Crystal record: Ag2ZnSiSe3S (P1)

Ag2ZnSiSe3S was built from Ag2ZnSiSe4 (I-4; itself a constructed crystal) by replacing 25% of the Se by S in an ordered pattern.

Our DFT code relaxed the cell in r2SCAN, with our DFT code's soft PAW datasets, plane waves to 500 eV, Gaussian smearing of 0.02 eV. A copy was also relaxed with the hybrid HSE06 (VASP) and PBEsol (our DFT code).

Computing times, on virtual CPUs of a shared AMD EPYC server
Method | k-points | One run
r2SCAN (our DFT code) | 6×6×6 | 3.8 min on 1 CPU
PBEsol (our DFT code) | 6×6×6 | 2.4 min on 1 CPU
HSE06 (VASP) | 3×3×3 | not given
One run is the wall time to compute the 8-atom cell from scratch, at fixed geometry with those k-points, plus any analysis of its bands, orbitals and charges, which differs between methods. Semilocal runs correct the energies, forces and stresses of HSE06 (VASP) for a coarse k-mesh, and a single run's time leaves them out.

The formation energy's elemental references include the S8 molecule. The HSE06 k-mesh is coarse, which can put its gap about 0.05 eV off.

Band gap (eV): r2SCAN gives 1.58, HSE06 gives 2.17, PBEsol gives 1.06
Formation energy (eV/atom): r2SCAN gives −0.509, HSE06 gives −0.534, PBEsol gives −0.390
Volume per atom (Å³): r2SCAN gives 23.14, HSE06 gives 23.48, PBEsol gives 22.40
Bulk modulus (GPa): PBEsol gives 48
Harmonic-mean electron mass (m_e): r2SCAN gives 0.166, HSE06 gives 0.168, PBEsol gives 0.132
Harmonic-mean hole mass (m_e): r2SCAN gives 0.88

In r2SCAN the gap is indirect; the valence edge is mainly Se p and Ag d; the conduction edge is mainly Ag s and Se s.

At 0 K, r2SCAN finds a vibration that is very soft or unstable, though PBEsol finds no imaginary vibration at the zone centre.

The crystal is triclinic (P1). Its primitive cell in POSCAR format:
Ag2ZnSiSe3S
1.0
-2.9312 2.9872 5.2991
2.925 -3.0022 5.3035
2.9181 2.9891 -5.307
Si Zn S Se Ag
1 1 1 3 2
Direct
0.7446 0.2455 0.4937
0.5002 0.5024 0.0032
0.4422 0.8946 0.0752
0.1 0.1651 0.5082
0.8438 0.3616 0.9489
0.6143 0.578 0.4695
0.0171 0.9738 0.9648
0.2378 0.779 0.5365